Relaxed structures from a DFT study of In on Sn's site in free-standing monolayer SnS (puckered)

They can include metastable forms and reference structures, such as a clean host or a free molecule. Learned potentials proposed many of the starting structures, and made any amorphous part.

A slab (InS50Sn49, charge +2, net moment 1 μB), relaxed in r2SCAN+rVV10:
100
Lattice="19.7938 0 0 0 21.7673 0 0 0 19" pbc="T T F"
S 2.042 2.663 7.777
Sn 4.086 4.412 7.836
Sn 7.98 4.32 8.018
Sn 19.774 4.403 7.988
Sn 11.886 4.307 8.088
Sn 15.805 4.377 8.08
Sn 0.029 8.74 8.149
Sn 3.965 8.737 8.145
Sn 19.756 21.692 8.066
Sn 3.966 21.76 8.126
Sn 7.931 8.743 8.181
Sn 15.836 8.708 8.195
Sn 11.861 8.758 8.187
Sn 0.013 13.046 8.177
Sn 3.978 13.045 8.173
Sn 7.918 13.047 8.205
Sn 15.853 13.047 8.211
Sn 0.003 17.374 8.152
Sn 3.973 17.376 8.167
Sn 7.946 17.373 8.216
Sn 11.884 17.398 8.21
Sn 15.832 17.39 8.19
Sn 7.914 21.746 8.182
Sn 11.874 21.725 8.184
Sn 15.821 21.742 8.158
Sn 11.905 13.004 8.261
S 5.983 2.618 8.44
S 9.913 2.57 8.544
S 17.786 2.66 8.474
S 1.979 6.961 8.492
S 5.949 6.99 8.518
S 13.872 2.604 8.568
S 17.88 6.938 8.552
S 9.908 7.008 8.575
S 13.829 7.026 8.59
S 1.998 11.322 8.626
S 5.948 11.307 8.649
S 17.811 11.312 8.642
S 1.986 15.642 8.598
S 17.815 15.649 8.614
S 5.962 15.653 8.632
S 1.987 20.034 8.567
S 13.858 20.002 8.631
S 17.816 20.002 8.611
S 13.921 11.234 8.683
S 9.898 11.312 8.686
S 9.922 15.629 8.658
S 13.852 15.663 8.658
S 5.903 20.047 8.668
S 9.89 20.02 8.651
In 1.908 2.319 10.227
S 3.936 4.658 10.435
S 0.063 0.595 10.58
S 3.811 0.729 10.65
S 0.392 4.349 10.593
S 7.929 4.781 10.566
S 11.85 4.77 10.626
S 15.804 4.885 10.632
S 11.882 0.446 10.711
S 15.857 0.449 10.674
S 7.877 0.48 10.693
S 0.036 9.145 10.694
S 3.957 9.099 10.691
S 7.891 9.083 10.736
S 11.862 9.14 10.75
S 0.005 13.478 10.722
S 3.968 13.492 10.718
S 0.018 17.84 10.691
S 3.949 17.827 10.707
S 15.856 17.849 10.737
S 15.955 8.987 10.777
S 11.924 13.427 10.804
S 7.923 13.481 10.753
S 15.845 13.496 10.753
S 7.912 17.844 10.761
S 11.874 17.86 10.75
Sn 5.937 2.317 11.018
Sn 17.819 2.257 11.027
Sn 2.044 6.401 11.005
Sn 5.931 6.448 11.02
Sn 9.885 2.176 11.1
Sn 13.869 2.165 11.11
Sn 9.886 6.506 11.097
Sn 13.764 6.518 11.119
Sn 17.615 6.739 11.071
Sn 1.991 15.22 11.134
Sn 17.831 15.225 11.149
Sn 1.977 19.587 11.114
Sn 5.918 10.827 11.185
Sn 9.848 10.84 11.223
Sn 13.842 10.832 11.205
Sn 2.015 10.861 11.168
Sn 17.893 10.877 11.176
Sn 5.941 15.212 11.165
Sn 9.917 15.182 11.187
Sn 13.877 15.222 11.188
Sn 5.936 19.541 11.19
Sn 9.901 19.591 11.197
Sn 13.864 19.59 11.18
Sn 17.822 19.569 11.151

A slab (InS50Sn49, charge +1), relaxed in r2SCAN+rVV10:
100
Lattice="19.7938 0 0 0 21.7673 0 0 0 19" pbc="T T F"
S 2.042 2.67 7.756
Sn 4.089 4.417 7.842
Sn 7.987 4.33 8.035
Sn 19.767 4.412 7.974
Sn 11.885 4.32 8.112
Sn 15.8 4.392 8.103
Sn 0.028 8.733 8.14
Sn 3.969 8.731 8.126
Sn 15.819 21.733 8.146
Sn 19.75 21.692 8.063
Sn 3.97 21.757 8.11
Sn 7.937 8.734 8.164
Sn 15.838 8.702 8.195
Sn 11.863 8.754 8.173
Sn 0.01 13.057 8.212
Sn 3.974 13.059 8.205
Sn 7.916 13.066 8.241
Sn 0.001 17.366 8.198
Sn 3.967 17.374 8.209
Sn 15.831 17.385 8.242
Sn 7.917 21.733 8.155
Sn 11.876 21.713 8.166
Sn 11.907 13.016 8.303
Sn 15.853 13.059 8.253
Sn 7.942 17.372 8.266
Sn 11.883 17.399 8.263
S 5.986 2.629 8.432
S 9.917 2.578 8.545
S 17.785 2.672 8.468
S 1.98 6.959 8.487
S 5.949 6.979 8.514
S 13.872 2.615 8.57
S 17.889 6.923 8.561
S 9.912 7.001 8.581
S 13.831 7.022 8.598
S 1.996 11.323 8.624
S 5.948 11.313 8.644
S 1.984 20.035 8.555
S 9.891 20.004 8.649
S 13.862 19.986 8.633
S 17.816 19.997 8.61
S 13.926 11.238 8.692
S 9.897 11.322 8.687
S 17.809 11.317 8.65
S 1.982 15.639 8.652
S 9.922 15.628 8.713
S 17.816 15.647 8.673
S 5.956 15.654 8.683
S 13.852 15.663 8.716
S 5.902 20.033 8.656
In 1.908 2.318 10.202
S 3.931 4.649 10.434
S 0.064 0.598 10.573
S 3.806 0.729 10.634
S 0.388 4.351 10.576
S 7.929 4.779 10.576
S 11.852 4.767 10.644
S 11.884 0.439 10.691
S 7.875 0.475 10.666
S 15.86 0.451 10.659
S 15.807 4.881 10.651
S 0.036 9.139 10.684
S 3.956 9.092 10.672
S 7.889 9.081 10.717
S 11.863 9.143 10.737
S 3.965 13.475 10.746
S 3.941 17.846 10.736
S 0.018 17.858 10.723
S 15.955 8.985 10.774
S 11.924 13.413 10.844
S 0.006 13.459 10.754
S 7.916 13.471 10.786
S 15.848 13.486 10.792
S 7.908 17.859 10.798
S 11.874 17.873 10.791
S 15.861 17.864 10.776
Sn 5.942 2.313 11.004
Sn 17.816 2.259 11.014
Sn 2.043 6.398 10.994
Sn 5.93 6.451 11.014
Sn 9.885 2.168 11.094
Sn 13.865 2.163 11.105
Sn 9.887 6.508 11.1
Sn 13.765 6.522 11.124
Sn 17.625 6.733 11.074
Sn 1.974 19.612 11.103
Sn 17.825 19.588 11.149
Sn 5.917 10.822 11.167
Sn 9.847 10.836 11.211
Sn 13.841 10.825 11.204
Sn 2.016 10.853 11.154
Sn 17.892 10.869 11.172
Sn 1.988 15.207 11.189
Sn 5.932 15.205 11.216
Sn 9.912 15.171 11.238
Sn 13.88 15.211 11.244
Sn 17.836 15.212 11.207
Sn 5.932 19.567 11.178
Sn 9.902 19.615 11.191
Sn 13.865 19.61 11.179

A slab (InS50Sn49, net moment 1 μB), relaxed in r2SCAN+rVV10:
100
Lattice="19.7938 0 0 0 21.7673 0 0 0 19" pbc="T T F"
Sn 3.992 4.354 7.944
Sn 19.777 4.352 7.944
Sn 7.933 4.34 8.006
Sn 11.885 4.346 8.026
Sn 15.835 4.339 8.008
Sn 0.005 8.707 8.042
Sn 3.966 8.71 8.042
Sn 7.931 21.735 8.035
Sn 11.884 21.736 8.041
Sn 15.836 21.736 8.038
Sn 3.982 21.753 8.047
Sn 19.787 21.751 8.047
Sn 7.923 8.713 8.066
Sn 11.885 8.719 8.058
Sn 15.847 8.711 8.069
Sn 0.008 13.061 8.085
Sn 3.965 13.06 8.083
Sn 7.922 13.057 8.091
Sn 11.885 13.052 8.102
Sn 15.847 13.058 8.09
Sn 0.008 17.404 8.078
Sn 3.967 17.403 8.077
Sn 7.926 17.397 8.085
Sn 11.883 17.392 8.084
Sn 15.84 17.398 8.085
S 1.988 2.632 8.178
S 5.956 2.609 8.426
S 17.812 2.608 8.426
S 1.986 6.965 8.437
S 9.908 2.612 8.452
S 13.86 2.611 8.455
S 5.94 6.971 8.465
S 9.907 6.982 8.472
S 13.863 6.982 8.474
S 17.828 6.968 8.469
S 1.986 11.325 8.506
S 5.943 11.321 8.512
S 9.899 11.316 8.522
S 13.871 11.317 8.521
S 17.825 11.323 8.513
S 1.987 15.67 8.518
S 5.945 15.669 8.521
S 9.905 15.658 8.527
S 13.862 15.659 8.526
S 17.823 15.671 8.521
S 1.988 20.035 8.483
S 5.954 20.006 8.487
S 9.909 20.007 8.492
S 13.858 20.006 8.494
S 17.814 20.006 8.488
S 0.054 4.708 10.5
S 3.926 4.714 10.501
S 7.924 4.788 10.537
S 15.845 4.785 10.54
S 7.926 0.44 10.555
S 11.883 0.441 10.564
S 15.84 0.439 10.559
S 0 0.466 10.577
S 3.972 0.469 10.576
S 11.885 4.789 10.555
S 0.015 9.125 10.578
S 3.958 9.124 10.578
S 7.912 9.12 10.603
S 11.885 9.132 10.596
S 15.857 9.12 10.606
S 0.01 13.496 10.616
S 3.964 13.494 10.615
S 7.919 13.49 10.623
S 11.884 13.484 10.633
S 15.848 13.492 10.623
S 0.011 17.864 10.603
S 3.963 17.865 10.601
S 7.926 17.853 10.613
S 11.883 17.851 10.611
S 15.841 17.854 10.613
In 1.983 2.199 10.7
Sn 5.946 2.186 10.969
Sn 9.901 2.173 10.986
Sn 13.863 2.172 10.988
Sn 17.819 2.185 10.969
Sn 1.989 6.476 10.957
Sn 5.921 6.474 10.979
Sn 9.903 6.518 10.996
Sn 13.866 6.518 10.997
Sn 17.85 6.467 10.983
Sn 1.986 10.855 11.031
Sn 5.933 10.854 11.036
Sn 9.897 10.854 11.045
Sn 13.873 10.854 11.045
Sn 17.836 10.854 11.037
Sn 1.988 15.23 11.048
Sn 1.988 19.61 11.018
Sn 5.947 19.594 11.023
Sn 9.905 19.589 11.027
Sn 13.861 19.589 11.029
Sn 17.821 19.594 11.024
Sn 5.941 15.226 11.051
Sn 9.902 15.219 11.056
Sn 13.866 15.221 11.056
Sn 17.826 15.228 11.051

A slab (InS50Sn49, charge -1), relaxed in r2SCAN+rVV10:
100
Lattice="19.7938 0 0 0 21.7673 0 0 0 19" pbc="T T F"
Sn 7.874 4.331 7.848
Sn 15.877 4.33 7.848
Sn 11.876 4.356 7.825
Sn 0.01 8.677 7.827
Sn 3.95 8.679 7.827
Sn 7.904 8.705 7.817
Sn 11.876 8.706 7.814
Sn 15.85 8.705 7.818
Sn 0.006 13.075 7.815
Sn 3.953 13.076 7.816
Sn 7.911 13.069 7.798
Sn 11.878 13.075 7.79
Sn 15.844 13.068 7.799
Sn 7.919 17.418 7.794
Sn 11.878 17.376 7.775
Sn 15.837 17.418 7.793
Sn 0.004 17.452 7.822
Sn 3.956 17.451 7.822
Sn 7.923 21.738 7.807
Sn 15.831 21.738 7.807
Sn 11.876 21.76 7.809
Sn 0 0.017 7.88
Sn 3.958 0.014 7.878
Sn 0.078 4.225 7.871
Sn 3.879 4.226 7.87
S 9.892 2.63 8.25
S 9.893 6.978 8.243
S 13.859 6.978 8.243
S 1.98 11.343 8.246
S 5.927 11.338 8.237
S 9.89 11.341 8.225
S 13.865 11.339 8.225
S 17.827 11.337 8.237
S 9.905 15.645 8.205
S 13.852 15.646 8.206
S 1.98 15.706 8.245
S 5.929 15.697 8.228
S 17.826 15.697 8.228
S 5.982 19.986 8.213
S 9.917 20.017 8.225
S 13.836 20.017 8.225
S 17.772 19.987 8.213
S 5.93 2.572 8.299
S 13.86 2.629 8.251
S 17.821 2.572 8.301
S 1.98 6.956 8.277
S 5.939 6.977 8.258
S 17.814 6.976 8.258
S 1.979 20.038 8.272
S 1.978 2.531 8.428
S 7.952 0.402 10.338
S 11.875 0.442 10.333
S 15.797 0.404 10.337
S 11.875 4.806 10.349
S 0.002 9.162 10.347
S 3.958 9.163 10.348
S 7.92 9.175 10.337
S 11.876 9.175 10.332
S 15.834 9.173 10.338
S 0.002 13.529 10.338
S 3.958 13.53 10.339
S 7.908 13.52 10.321
S 11.878 13.502 10.314
S 15.847 13.519 10.322
S 7.947 17.824 10.31
S 11.877 17.815 10.3
S 15.807 17.825 10.31
S 3.965 17.881 10.346
S 19.791 17.883 10.346
S 4.056 0.284 10.399
S 19.689 0.278 10.401
S 3.97 4.792 10.382
S 7.915 4.799 10.365
S 15.836 4.799 10.366
S 19.784 4.79 10.384
Sn 13.859 15.25 10.738
Sn 9.896 15.25 10.738
Sn 9.895 19.545 10.75
Sn 13.858 19.547 10.749
Sn 5.917 2.068 10.819
Sn 17.832 2.067 10.82
Sn 9.895 2.161 10.769
Sn 13.855 2.161 10.771
Sn 1.981 6.488 10.808
Sn 5.92 6.519 10.787
Sn 9.885 6.531 10.769
Sn 13.866 6.531 10.769
Sn 17.833 6.518 10.787
Sn 1.98 10.89 10.77
Sn 5.935 10.896 10.762
Sn 9.897 10.91 10.752
Sn 13.856 10.908 10.752
Sn 17.819 10.895 10.763
Sn 1.979 15.264 10.766
Sn 5.941 15.269 10.754
Sn 17.813 15.269 10.754
Sn 1.982 19.629 10.8
Sn 5.92 19.647 10.758
Sn 17.836 19.649 10.758
In 1.979 2.166 11.225

A slab (InS50Sn49, charge -2, net moment 1 μB), relaxed in r2SCAN+rVV10:
100
Lattice="19.7938 0 0 0 21.7673 0 0 0 19" pbc="T T F"
Sn 11.878 4.36 7.843
Sn 0.01 8.683 7.85
Sn 3.952 8.684 7.85
Sn 7.907 8.709 7.835
Sn 11.877 8.708 7.825
Sn 15.849 8.709 7.834
Sn 0.006 13.073 7.822
Sn 3.956 13.074 7.822
Sn 7.913 13.066 7.8
Sn 11.878 13.073 7.789
Sn 15.842 13.064 7.8
Sn 7.923 17.414 7.792
Sn 11.878 17.366 7.763
Sn 15.833 17.413 7.791
Sn 0.004 17.451 7.826
Sn 3.958 17.452 7.826
Sn 7.931 21.736 7.817
Sn 15.825 21.737 7.816
Sn 11.878 21.759 7.816
Sn 3.963 0.017 7.9
Sn 19.791 0.017 7.898
Sn 0.077 4.231 7.902
Sn 3.885 4.231 7.902
Sn 7.882 4.335 7.87
Sn 15.874 4.336 7.87
S 5.928 11.339 8.243
S 9.89 11.341 8.225
S 13.865 11.34 8.224
S 17.828 11.338 8.243
S 9.905 15.643 8.195
S 13.851 15.643 8.195
S 1.981 15.71 8.244
S 5.929 15.701 8.224
S 17.825 15.701 8.223
S 5.985 19.991 8.218
S 9.92 20.017 8.224
S 13.836 20.018 8.223
S 17.771 19.992 8.218
S 5.935 2.58 8.321
S 9.895 2.635 8.264
S 13.86 2.635 8.263
S 17.82 2.58 8.32
S 1.981 6.962 8.3
S 5.941 6.983 8.277
S 9.895 6.983 8.257
S 13.86 6.983 8.256
S 17.815 6.983 8.277
S 1.981 11.344 8.254
S 1.98 20.042 8.282
S 1.981 2.537 8.455
S 7.91 13.523 10.331
S 11.878 13.505 10.322
S 15.845 13.521 10.33
S 7.951 17.818 10.318
S 11.878 17.805 10.301
S 15.804 17.819 10.317
S 4.064 0.283 10.424
S 19.692 0.285 10.422
S 7.961 0.4 10.357
S 11.878 0.44 10.352
S 15.795 0.4 10.357
S 3.974 4.8 10.416
S 7.92 4.806 10.393
S 11.878 4.813 10.376
S 15.835 4.807 10.393
S 19.782 4.8 10.416
S 0.002 9.174 10.374
S 3.96 9.174 10.374
S 7.923 9.183 10.361
S 11.877 9.184 10.351
S 15.832 9.182 10.361
S 0.001 13.535 10.351
S 3.96 13.536 10.351
S 3.968 17.882 10.358
S 19.787 17.881 10.358
Sn 9.899 15.253 10.742
Sn 13.857 15.251 10.742
Sn 5.931 2.059 10.842
Sn 17.825 2.059 10.841
Sn 9.902 2.155 10.79
Sn 13.854 2.155 10.79
Sn 1.981 6.496 10.832
Sn 5.928 6.526 10.81
Sn 9.891 6.538 10.791
Sn 13.864 6.538 10.791
Sn 17.827 6.526 10.81
Sn 1.981 10.9 10.786
Sn 5.941 10.906 10.778
Sn 9.901 10.92 10.763
Sn 13.855 10.92 10.763
Sn 17.814 10.905 10.778
Sn 1.98 15.266 10.772
Sn 5.947 15.271 10.76
Sn 17.808 15.27 10.759
Sn 9.902 19.532 10.757
Sn 13.853 19.533 10.757
Sn 1.98 19.62 10.81
Sn 5.931 19.636 10.768
Sn 17.823 19.635 10.768
In 1.981 2.154 11.237

A slab (InS50Sn49, charge +1), relaxed in HSE06:
100
Lattice="19.8228 0 0 0 22.1929 0 0 0 19" pbc="T T F"
S 1.913 2.745 7.783
Sn 19.687 4.5 7.882
Sn 11.885 4.39 8.13
Sn 15.787 4.4 8.062
Sn 3.956 4.47 8.074
Sn 4.046 22.072 8.067
Sn 7.965 4.499 8.153
Sn -0.001 8.876 8.183
Sn 3.933 8.886 8.195
Sn 7.94 8.879 8.217
Sn 11.924 8.935 8.196
Sn 15.836 8.916 8.185
Sn 19.815 13.303 8.249
Sn 0.007 17.705 8.247
Sn 3.969 17.68 8.228
Sn 7.959 22.138 8.172
Sn 11.905 22.126 8.189
Sn 0.001 22.173 8.15
Sn 15.874 22.158 8.187
Sn 3.953 13.297 8.256
Sn 7.917 13.3 8.283
Sn 11.872 13.276 8.32
Sn 15.883 13.321 8.275
Sn 7.942 17.704 8.267
Sn 11.902 17.727 8.291
Sn 15.849 17.702 8.297
S 17.799 2.699 8.42
S 13.855 2.642 8.519
S 5.984 2.769 8.482
S 1.995 7.092 8.52
S 17.812 7.164 8.496
S 9.889 2.701 8.557
S 5.895 7.112 8.563
S 9.952 7.2 8.572
S 13.866 7.17 8.557
S 1.967 11.567 8.627
S 5.956 11.551 8.636
S 17.848 11.552 8.638
S 1.986 15.957 8.648
S 5.971 20.377 8.584
S 9.914 20.392 8.609
S 13.896 20.422 8.627
S 1.997 20.454 8.553
S 9.854 11.487 8.673
S 13.887 11.593 8.662
S 5.95 15.964 8.659
S 9.931 15.986 8.698
S 13.867 15.953 8.699
S 17.84 15.99 8.676
S 17.892 20.454 8.66
In 2.116 2.255 10.2
S 19.762 4.817 10.462
S 3.961 0.581 10.573
S 15.84 4.884 10.593
S 7.92 0.476 10.675
S 11.888 0.464 10.703
S 15.908 0.517 10.684
S 0.171 0.779 10.667
S 3.471 4.334 10.667
S 11.926 4.885 10.652
S 7.97 5.047 10.692
S 0.009 9.281 10.72
S 3.933 9.348 10.728
S 15.874 9.312 10.732
S 3.959 18.219 10.744
S 7.821 9.181 10.795
S 11.927 9.368 10.752
S 3.968 13.737 10.789
S 0 13.766 10.784
S 7.925 13.77 10.811
S 15.875 13.763 10.814
S 0.033 18.217 10.765
S 7.919 18.219 10.79
S 11.911 18.248 10.806
S 15.879 18.234 10.818
S 11.854 13.701 10.856
Sn 5.966 2.282 11.005
Sn 17.842 2.371 10.982
Sn 1.889 6.461 11.01
Sn 17.82 6.596 10.995
Sn 9.912 2.194 11.079
Sn 13.889 2.204 11.062
Sn 13.892 6.625 11.064
Sn 10.028 6.661 11.092
Sn 6.193 6.944 11.073
Sn 1.945 11.055 11.148
Sn 5.954 19.942 11.121
Sn 2.007 19.972 11.092
Sn 9.914 19.977 11.148
Sn 9.958 11.049 11.175
Sn 17.866 11.021 11.152
Sn 5.876 11.076 11.151
Sn 13.933 11.074 11.181
Sn 1.982 15.489 11.177
Sn 5.933 15.494 11.186
Sn 9.897 15.499 11.217
Sn 13.873 15.458 11.216
Sn 17.859 15.503 11.201
Sn 17.859 19.936 11.173
Sn 13.885 19.997 11.162

A slab (InS50Sn49, charge +1), relaxed in HSE06:
100
Lattice="19.8228 0 0 0 22.1929 0 0 0 19" pbc="T T F"
S 2.048 2.743 7.796
Sn 4.106 4.49 7.883
Sn 8.01 4.399 8.063
Sn 11.911 4.387 8.137
Sn 0.007 4.466 8.084
Sn 19.755 22.068 8.08
Sn 15.832 4.481 8.159
Sn 0.042 8.874 8.195
Sn 3.969 8.869 8.173
Sn 7.959 8.904 8.164
Sn 11.88 8.919 8.182
Sn 15.86 8.86 8.207
Sn 0.018 13.289 8.243
Sn 3.978 13.296 8.232
Sn 0.003 17.683 8.229
Sn 3.967 17.698 8.241
Sn 11.887 22.123 8.195
Sn 15.832 22.135 8.181
Sn 3.966 22.177 8.16
Sn 7.919 22.156 8.198
Sn 7.919 13.307 8.253
Sn 11.926 13.262 8.298
Sn 15.883 13.293 8.271
Sn 7.945 17.699 8.285
Sn 11.894 17.72 8.282
Sn 15.853 17.702 8.262
S 5.999 2.698 8.424
S 9.938 2.64 8.524
S 17.81 2.752 8.493
S 1.981 7.083 8.524
S 5.979 7.153 8.489
S 9.933 7.159 8.546
S 13.904 2.691 8.566
S 17.901 7.1 8.569
S 13.849 7.182 8.569
S 5.95 11.545 8.616
S 17.842 11.543 8.63
S 2.003 11.559 8.617
S 9.914 11.575 8.641
S 1.986 15.956 8.639
S 1.979 20.447 8.564
S 9.898 20.417 8.629
S 13.875 20.387 8.611
S 17.823 20.375 8.591
S 13.942 11.48 8.657
S 5.959 15.981 8.661
S 9.925 15.952 8.682
S 13.868 15.98 8.686
S 17.845 15.963 8.652
S 5.898 20.455 8.663
In 1.848 2.256 10.214
S 4.034 4.814 10.461
S 0.008 0.576 10.587
S 7.956 4.887 10.593
S 7.882 0.515 10.695
S 11.9 0.459 10.711
S 15.869 0.461 10.687
S 3.8 0.783 10.674
S 0.492 4.335 10.677
S 11.868 4.881 10.658
S 15.822 5.036 10.696
S 0.04 9.346 10.724
S 3.968 9.281 10.708
S 7.921 9.301 10.709
S 11.874 9.357 10.737
S 0.014 18.209 10.747
S 15.97 9.179 10.784
S 0.005 13.732 10.776
S 11.939 13.691 10.833
S 3.976 13.756 10.766
S 7.924 13.752 10.79
S 15.87 13.761 10.798
S 3.944 18.203 10.762
S 7.917 18.222 10.809
S 11.883 18.233 10.8
S 15.872 18.21 10.787
Sn 17.821 2.269 11.017
Sn 5.948 2.377 10.989
Sn 2.087 6.456 11.015
Sn 5.98 6.6 10.989
Sn 9.901 2.2 11.068
Sn 13.878 2.183 11.088
Sn 9.907 6.63 11.057
Sn 13.766 6.659 11.092
Sn 17.595 6.934 11.08
Sn 5.935 11.021 11.132
Sn 2.029 11.054 11.139
Sn 17.916 11.072 11.145
Sn 17.838 19.933 11.127
Sn 1.97 19.957 11.1
Sn 13.877 19.966 11.148
Sn 13.842 11.044 11.159
Sn 9.863 11.063 11.16
Sn 9.924 15.448 11.198
Sn 1.992 15.48 11.166
Sn 5.941 15.49 11.186
Sn 13.895 15.489 11.204
Sn 17.861 15.489 11.178
Sn 5.938 19.922 11.172
Sn 9.909 19.98 11.162

A slab (InS50Sn49, net moment 1 μB), relaxed in HSE06:
100
Lattice="19.8228 0 0 0 22.1929 0 0 0 19" pbc="T T F"
Sn 3.996 4.444 7.976
Sn 7.94 4.419 8.04
Sn 15.853 4.419 8.039
Sn 19.797 4.443 7.974
Sn 11.896 4.426 8.057
Sn 0.003 8.873 8.061
Sn 3.967 8.873 8.062
Sn 7.931 8.879 8.082
Sn 11.896 8.882 8.076
Sn 15.863 8.878 8.081
Sn 0.004 13.315 8.104
Sn 3.967 13.314 8.105
Sn 7.93 13.312 8.11
Sn 11.897 13.31 8.118
Sn 15.863 13.312 8.109
Sn 0.004 17.746 8.114
Sn 3.967 17.747 8.115
Sn 7.933 17.742 8.118
Sn 11.896 17.737 8.117
Sn 15.86 17.742 8.116
Sn 3.986 22.178 8.09
Sn 7.938 22.167 8.081
Sn 11.897 22.165 8.083
Sn 15.855 22.167 8.08
Sn 19.808 22.177 8.089
S 1.985 2.73 8.185
S 5.959 2.688 8.418
S 9.918 2.689 8.445
S 13.875 2.69 8.445
S 17.834 2.687 8.415
S 1.985 7.127 8.417
S 5.947 7.138 8.442
S 9.915 7.145 8.447
S 13.878 7.145 8.446
S 17.846 7.137 8.441
S 1.985 11.578 8.476
S 5.948 11.575 8.482
S 9.911 11.572 8.49
S 13.882 11.572 8.489
S 17.845 11.576 8.481
S 1.986 16.011 8.502
S 5.948 16.011 8.504
S 9.914 16.003 8.507
S 13.879 16.003 8.506
S 17.846 16.011 8.502
S 5.957 20.433 8.485
S 9.918 20.432 8.485
S 13.876 20.432 8.484
S 17.837 20.433 8.483
S 1.986 20.461 8.483
S 0.032 4.849 10.519
S 3.937 4.849 10.52
S 3.984 0.508 10.613
S 7.935 0.484 10.593
S 11.897 0.479 10.597
S 15.859 0.484 10.592
S 19.808 0.508 10.611
S 7.929 4.913 10.56
S 11.897 4.918 10.575
S 15.864 4.913 10.559
S 0.008 9.335 10.586
S 3.962 9.335 10.587
S 7.924 9.334 10.609
S 11.897 9.342 10.604
S 15.87 9.335 10.607
S 0.004 13.785 10.628
S 3.966 13.785 10.629
S 7.928 13.783 10.634
S 11.897 13.78 10.641
S 15.865 13.783 10.633
S 0.006 18.24 10.633
S 3.965 18.24 10.634
S 7.932 18.232 10.638
S 11.897 18.229 10.636
S 15.861 18.232 10.636
In 1.985 2.202 10.682
Sn 1.985 6.6 10.929
Sn 17.87 6.608 10.95
Sn 5.957 2.242 10.953
Sn 9.914 2.216 10.971
Sn 13.879 2.216 10.97
Sn 17.836 2.242 10.951
Sn 5.924 6.609 10.951
Sn 9.911 6.65 10.964
Sn 13.882 6.65 10.963
Sn 1.985 11.067 10.992
Sn 5.94 11.067 10.998
Sn 9.909 11.069 11.006
Sn 13.885 11.069 11.005
Sn 17.854 11.067 10.996
Sn 1.985 15.519 11.02
Sn 5.947 15.517 11.022
Sn 9.913 15.515 11.026
Sn 13.881 15.515 11.025
Sn 17.847 15.518 11.02
Sn 1.985 19.981 11.006
Sn 5.953 19.97 11.01
Sn 9.916 19.969 11.01
Sn 13.877 19.969 11.009
Sn 17.84 19.97 11.008

A slab (InS50Sn49, charge -1), relaxed in HSE06:
100
Lattice="19.8228 0 0 0 22.1929 0 0 0 19" pbc="T T F"
Sn 7.912 8.862 7.848
Sn 11.894 8.86 7.84
Sn 15.876 8.862 7.848
Sn 0.007 13.319 7.834
Sn 3.957 13.319 7.834
Sn 7.918 13.308 7.81
Sn 11.894 13.315 7.799
Sn 15.87 13.308 7.81
Sn 7.931 17.745 7.804
Sn 11.894 17.688 7.772
Sn 15.857 17.745 7.804
Sn 0.005 17.796 7.847
Sn 3.96 17.796 7.847
Sn 7.94 22.149 7.837
Sn 15.847 22.149 7.837
Sn 11.894 22.174 7.836
Sn 3.971 0.011 7.939
Sn 19.816 0.011 7.939
Sn 0.078 4.299 7.922
Sn 3.887 4.299 7.921
Sn 7.879 4.401 7.894
Sn 11.894 4.436 7.866
Sn 15.909 4.401 7.894
Sn 0.011 8.838 7.862
Sn 3.954 8.839 7.861
S 9.905 2.706 8.242
S 13.882 2.706 8.242
S 9.906 7.133 8.231
S 13.882 7.133 8.231
S 1.982 11.584 8.222
S 5.931 11.577 8.21
S 9.9 11.579 8.188
S 13.888 11.579 8.188
S 17.857 11.577 8.21
S 1.982 16.045 8.215
S 5.933 16.031 8.189
S 9.915 15.96 8.154
S 13.873 15.96 8.154
S 17.854 16.031 8.189
S 5.996 20.397 8.191
S 9.936 20.425 8.196
S 13.852 20.425 8.196
S 17.792 20.397 8.191
S 5.937 2.635 8.307
S 17.851 2.635 8.307
S 1.982 7.114 8.27
S 5.946 7.135 8.254
S 17.842 7.135 8.254
S 1.982 20.453 8.261
S 1.983 2.606 8.427
S 11.894 9.383 10.346
S 0.002 13.82 10.346
S 3.963 13.82 10.345
S 7.917 13.805 10.321
S 11.894 13.782 10.311
S 15.87 13.805 10.321
S 7.967 18.176 10.312
S 11.894 18.156 10.29
S 15.821 18.176 10.312
S 7.98 0.415 10.364
S 15.807 0.415 10.364
S 11.894 0.468 10.354
S 3.975 4.918 10.424
S 7.928 4.919 10.4
S 11.894 4.923 10.381
S 15.86 4.919 10.4
S 19.813 4.918 10.424
S 0.002 9.371 10.372
S 3.963 9.371 10.372
S 7.931 9.381 10.357
S 15.856 9.381 10.357
S 3.975 18.254 10.365
S 19.813 18.254 10.365
S 4.091 0.276 10.454
S 19.697 0.276 10.454
Sn 9.915 2.187 10.75
Sn 13.873 2.187 10.75
Sn 9.901 6.653 10.75
Sn 13.886 6.653 10.75
Sn 1.982 11.102 10.74
Sn 5.944 11.107 10.729
Sn 9.912 11.122 10.71
Sn 13.876 11.122 10.71
Sn 17.844 11.107 10.729
Sn 9.911 15.538 10.682
Sn 13.876 15.538 10.682
Sn 1.982 15.557 10.725
Sn 5.952 15.561 10.708
Sn 17.836 15.561 10.708
Sn 9.917 19.894 10.708
Sn 13.87 19.894 10.708
Sn 5.943 20.012 10.725
Sn 17.844 20.012 10.725
Sn 5.944 2.071 10.812
Sn 17.844 2.071 10.813
Sn 1.982 6.621 10.794
Sn 5.932 6.643 10.775
Sn 17.856 6.643 10.775
Sn 1.982 19.996 10.775
In 1.983 2.198 11.228
